Relaxed surfaces of Sb2SeTe2 (R-3m)

Miller indices refer to the conventional cell with roughly a = 4.2 Å, c = 30.2 Å. A slab's termination, or an adsorbate's site, needn't be the most stable one. Unless it was free, the lattice is the bulk crystal's, which may come from another functional.

A (0001) slab (4 Sb, 2 Se and 4 Te atoms), relaxed in r2SCAN+rVV10:
10
Lattice="4.1993 0 0 -2.0996 3.6367 0 0 0 31.479" pbc="T T F"
Te 0 0 7.151
Sb 2.1 1.212 8.872
Se 0 2.424 10.66
Sb 0 0 12.438
Te 2.1 1.212 14.172
Te 0 2.424 17.307
Sb 0 0 19.041
Se 2.1 1.212 20.819
Sb 0 2.424 22.607
Te 0 0 24.328
